Relaxed structures: Zn0.0625Cd0.9375Se/Cd0.3125Mg0.6875Se on MgSe0.6875Te0.3125(001)

Each layer is strained to the substrate's lattice, and an alloy is one quasirandom cell.

Bulk Zn0.0625Cd0.9375Se, strained in its (001) plane (Zn0.0625Cd0.9375Se), relaxed in r2SCAN+rVV10:
{"group": "Pmm2", "cell": {"a": 8.621, "b": 8.621, "c": 12.142}, "sites": [["Cd", "1a", 0, 0, 0.0615], ["Cd", "1a", 0, 0, 0.5632], ["Cd", "1b", 0, 0.5, 0.5624], ["Cd", "1c", 0.5, 0, 0.0624], ["Cd", "1c", 0.5, 0, 0.5625], ["Cd", "1d", 0.5, 0.5, 0.0634], ["Cd", "1d", 0.5, 0.5, 0.5617], ["Cd", "4i", 0.2465, 0.2521, 0.8156], ["Cd", "4i", 0.2479, 0.2533, 0.3094], ["Se", "2e", 0.2492, 0, 0.6904], ["Se", "2e", 0.2498, 0, 0.1872], ["Se", "2f", 0.2368, 0.5, 0.1788], ["Se", "2f", 0.25, 0.5, 0.6877], ["Se", "2g", 0, 0.2499, 0.4372], ["Se", "2g", 0, 0.2634, 0.9464], ["Se", "2h", 0.5, 0.2502, 0.9377], ["Se", "2h", 0.5, 0.2508, 0.4346], ["Zn", "1b", 0, 0.5, 0.0628]]}

Bulk Cd0.3125Mg0.6875Se, strained in its (001) plane (5 Cd, 11 Mg and 16 Se atoms), relaxed in r2SCAN+rVV10:
32
Lattice="8.6211 0 0 0 8.6211 0 0 0 11.6542" pbc="T T T"
Cd 0.006 4.333 0.721
Mg 4.311 4.314 0.741
Cd 0.018 8.605 0.722
Cd 4.308 8.599 0.721
Se 2.202 4.321 2.224
Se 6.423 4.356 2.204
Se 6.473 8.558 2.246
Se 2.16 8.613 2.281
Mg 2.169 2.177 3.653
Cd 6.476 2.156 3.691
Mg 2.131 6.444 3.694
Mg 6.444 6.441 3.699
Se 4.295 6.466 5.116
Se 8.602 6.462 5.119
Se 0.07 2.16 5.159
Se 4.259 2.158 5.162
Mg 4.313 4.323 6.556
Mg 8.619 4.319 6.565
Mg 0 8.616 6.566
Mg 4.31 8.612 6.558
Se 6.459 0.022 7.988
Se 6.462 4.329 7.984
Se 2.16 4.362 7.955
Se 2.163 8.552 7.971
Cd 2.17 2.152 9.425
Mg 6.441 2.181 9.411
Mg 6.444 6.491 9.412
Mg 2.181 6.446 9.452
Se 8.619 6.47 10.805
Se 4.361 2.201 10.924
Se 8.566 2.158 10.866
Se 4.321 6.403 10.874

A superlattice of the two layers (31 Cd, 15 Mg, 48 Se and 2 Zn atoms), relaxed in r2SCAN:
96
Lattice="8.6211 0 0 0 8.6211 0 0 0 35.6946" pbc="T T T"
Cd 0.012 4.314 0.729
Cd 4.301 4.32 0.743
Zn 0.021 8.598 0.734
Cd 4.307 8.608 0.752
Se 6.589 8.616 2.138
Se 6.469 4.31 2.244
Se 2.045 8.609 2.168
Se 2.154 4.315 2.274
Cd 2.137 2.121 3.747
Cd 6.487 2.122 3.731
Cd 6.488 6.495 3.736
Cd 2.138 6.493 3.767
Se 4.317 2.148 5.264
Se 8.618 2.156 5.299
Se 4.321 6.471 5.272
Se 8.614 6.464 5.308
Cd 4.312 0.001 6.814
Cd 8.618 0.003 6.827
Cd 4.313 4.308 6.826
Cd 8.62 4.308 6.839
Se 2.156 0.001 8.349
Se 6.464 0.001 8.352
Se 2.15 4.312 8.383
Se 6.472 4.311 8.386
Cd 2.123 2.138 9.907
Cd 6.496 2.138 9.908
Cd 2.123 6.485 9.909
Cd 6.496 6.485 9.91
Se 4.31 2.155 11.392
Se 4.31 6.469 11.396
Se 8.619 2.04 11.501
Se 8.62 6.585 11.505
Cd 4.312 0.003 12.923
Zn 8.615 0.005 12.921
Cd 4.314 4.31 12.912
Cd 8.617 4.311 12.902
Se 2.042 0.007 14.325
Se 6.575 0.004 14.338
Se 2.154 4.305 14.425
Se 6.467 4.309 14.438
Cd 2.141 2.126 15.924
Cd 6.475 2.126 15.935
Cd 2.145 6.496 15.901
Cd 6.477 6.497 15.927
Se 4.3 6.435 17.449
Se 0.003 2.151 17.479
Se 4.304 2.183 17.466
Se 0.011 6.475 17.46
Mg 4.293 4.314 18.92
Cd 0.017 4.32 18.997
Cd 0.019 8.617 19.006
Cd 4.291 8.614 18.963
Se 6.394 4.364 20.413
Se 2.228 4.313 20.474
Se 6.454 8.574 20.489
Se 2.166 0 20.552
Mg 2.16 2.177 21.916
Cd 6.453 2.18 21.924
Mg 2.164 6.446 21.925
Mg 6.457 6.447 21.914
Se 4.319 6.464 23.341
Se 8.612 6.459 23.324
Se 0.05 2.162 23.391
Se 4.251 2.16 23.41
Mg 4.318 4.33 24.775
Mg 8.61 4.329 24.775
Mg 4.318 8.604 24.772
Mg 8.611 8.603 24.773
Se 6.462 4.313 26.197
Se 2.155 4.377 26.153
Se 2.16 8.56 26.169
Se 6.458 8.616 26.21
Cd 2.177 2.165 27.623
Mg 6.445 2.161 27.616
Mg 2.174 6.46 27.643
Mg 6.445 6.457 27.63
Se 0 6.456 28.998
Se 4.366 2.222 29.131
Se 8.567 2.164 29.057
Se 4.308 6.389 29.074
Cd 0.006 8.602 30.548
Cd 0.003 4.33 30.58
Mg 4.304 4.324 30.624
Cd 4.306 8.6 30.551
Se 2.182 4.313 32.107
Se 6.434 4.373 32.082
Se 2.151 8.614 32.096
Se 6.471 8.553 32.072
Mg 2.13 2.141 33.502
Cd 6.496 2.142 33.526
Mg 2.134 6.475 33.521
Mg 6.491 6.474 33.559
Se 4.252 2.152 34.932
Se 4.303 6.466 34.891
Se 0.06 2.035 35.033
Se 0.012 6.57 34.991
